Relaxed structures: Pt(111) on Li3PO4(110) (lithiophosphate structure)

The metal film is strained to fit the substrate, and the learned potential PET-MAD placed it. DFT then relaxed the substrate's upper half and the film's two nearest planes, with the rest of the film rigid.

The interface (18 Li, 24 O, 6 P and 24 Pt atoms), relaxed in r2SCAN+rVV10:
72
Lattice="0 4.8141 0 -7.978 0 0 0 0 31.1717" pbc="T T F"
O -0.697 0.496 5.542
Li -0.429 2.362 5.5
Li -6.888 4.763 5.764
O -6.638 2.904 5.896
O -3.081 0.528 6.429
Li -3.347 2.373 6.387
O -1.699 3.248 6.589
P -1.663 4.804 6.629
O -6.134 0.833 7.226
P -6.155 2.376 7.259
Li -4.468 0.008 7.633
O -4.726 2.889 7.559
O -1.143 0.432 8.03
Li -1.027 2.416 8.252
O -7.118 2.849 8.376
Li -7.283 0.006 8.583
Li -3.927 2.405 9.32
O -4.097 0.448 9.508
Li -2.206 4.809 9.596
O -2.061 2.87 9.834
Li -6.733 2.399 10.225
O -6.485 0.468 10.342
O -5.071 3.226 10.638
P -5.052 4.768 10.617
O -1.562 0.813 11.192
P -1.577 2.356 11.211
O -0.143 2.866 11.489
Li -7.877 4.795 11.58
O -4.566 0.462 12
Li -4.406 2.397 12.22
O -2.526 2.848 12.331
Li -2.698 4.807 12.527
Li -7.314 2.388 13.236
O -7.479 0.415 13.412
Li -5.579 4.808 13.564
O -5.447 2.842 13.832
Li -2.139 2.4 14.21
O -1.887 0.459 14.299
P -0.448 4.761 14.546
O -0.467 3.218 14.593
O -4.872 0.818 15.216
P -4.913 2.362 15.202
O -3.52 2.923 15.473
Li -3.196 4.787 15.636
O -7.886 0.497 15.878
Li -7.797 2.348 16.124
O -5.942 2.871 16.272
Li -6.139 4.767 16.299
Pt -5.95 2.774 18.548
Pt -4.625 0.397 18.627
Pt -1.982 0.403 18.622
Pt -3.286 2.802 18.601
Pt -7.311 0.394 18.664
Pt -0.662 2.828 18.652
Pt -5.981 0.134 20.995
Pt -3.327 0.126 21.006
Pt -0.668 0.13 21.016
Pt -7.299 2.541 20.974
Pt -4.663 2.54 20.958
Pt -2 2.535 21.017
Pt -5.99 2.237 23.334
Pt -3.33 2.237 23.334
Pt -0.671 2.237 23.334
Pt -7.319 4.644 23.334
Pt -4.66 4.644 23.334
Pt -2.001 4.644 23.334
Pt -7.319 1.435 25.6
Pt -4.66 1.435 25.6
Pt -2.001 1.435 25.6
Pt -5.99 3.842 25.6
Pt -3.33 3.842 25.6
Pt -0.671 3.842 25.6

The strained film alone (24 Pt atoms), relaxed in r2SCAN+rVV10:
24
Lattice="0 4.8141 0 -7.978 0 0 0 0 31.1717" pbc="T T F"
Pt -7.312 0.431 18.622
Pt -4.657 0.434 18.626
Pt -1.992 0.426 18.626
Pt -5.983 2.843 18.621
Pt -3.323 2.836 18.629
Pt -0.661 2.834 18.624
Pt -5.99 0.118 20.995
Pt -3.329 0.123 20.997
Pt -0.669 0.127 20.999
Pt -7.319 2.53 20.996
Pt -4.658 2.525 21
Pt -1.997 2.535 20.999
Pt -5.99 2.237 23.334
Pt -3.33 2.237 23.334
Pt -0.671 2.237 23.334
Pt -7.319 4.644 23.334
Pt -4.66 4.644 23.334
Pt -2.001 4.644 23.334
Pt -7.319 1.435 25.6
Pt -4.66 1.435 25.6
Pt -2.001 1.435 25.6
Pt -5.99 3.842 25.6
Pt -3.33 3.842 25.6
Pt -0.671 3.842 25.6

The substrate's slab alone (18 Li, 24 O and 6 P atoms), relaxed in r2SCAN+rVV10:
48
Lattice="0 4.8141 0 -7.978 0 0 0 0 31.1717" pbc="T T F"
O -0.697 0.496 5.542
Li -0.429 2.362 5.5
Li -6.888 4.763 5.764
O -6.638 2.904 5.896
O -3.081 0.528 6.429
Li -3.347 2.373 6.387
O -1.699 3.248 6.589
P -1.663 4.804 6.629
O -6.134 0.833 7.226
P -6.155 2.376 7.259
Li -4.468 0.008 7.633
O -4.726 2.889 7.559
O -1.143 0.432 8.03
Li -1.027 2.416 8.252
O -7.118 2.849 8.376
Li -7.283 0.006 8.583
Li -3.927 2.405 9.32
O -4.097 0.448 9.508
Li -2.206 4.809 9.596
O -2.061 2.87 9.834
Li -6.733 2.399 10.225
O -6.485 0.468 10.342
O -5.071 3.226 10.638
P -5.052 4.768 10.617
O -1.557 0.819 11.192
P -1.575 2.361 11.214
O -0.142 2.875 11.488
Li -7.872 4.806 11.605
O -4.568 0.462 11.998
Li -4.419 2.401 12.234
O -2.529 2.853 12.323
Li -2.699 4.811 12.51
Li -7.323 2.411 13.247
O -7.49 0.441 13.456
Li -5.601 0.005 13.577
O -5.484 2.837 13.796
Li -2.158 2.412 14.197
O -1.903 0.478 14.277
O -0.493 3.237 14.605
P -0.472 4.781 14.575
O -4.93 0.84 15.237
P -4.966 2.396 15.197
O -3.548 2.934 15.399
Li -3.281 4.778 15.45
O -7.965 0.491 15.937
Li -7.719 2.353 16.072
O -5.932 2.901 16.282
Li -6.194 4.766 16.332

The strained film alone (24 Pt atoms), relaxed in r2SCAN+rVV10:
24
Lattice="0 4.8141 0 -7.978 0 0 0 0 31.1717" pbc="T T F"
Pt -5.763 0.023 18.483
Pt -3.104 0.023 18.483
Pt -0.445 0.023 18.483
Pt -7.093 2.43 18.483
Pt -4.434 2.43 18.483
Pt -1.774 2.43 18.483
Pt -5.762 1.661 20.814
Pt -3.103 1.661 20.814
Pt -0.444 1.661 20.814
Pt -7.092 4.068 20.814
Pt -4.433 4.068 20.814
Pt -1.773 4.068 20.814
Pt -7.092 0.907 23.119
Pt -4.433 0.907 23.119
Pt -1.773 0.907 23.119
Pt -5.762 3.314 23.119
Pt -3.103 3.314 23.119
Pt -0.443 3.314 23.119
Pt -5.762 0.105 25.385
Pt -3.103 0.105 25.385
Pt -0.443 0.105 25.385
Pt -7.092 2.512 25.385
Pt -4.433 2.512 25.385
Pt -1.773 2.512 25.385
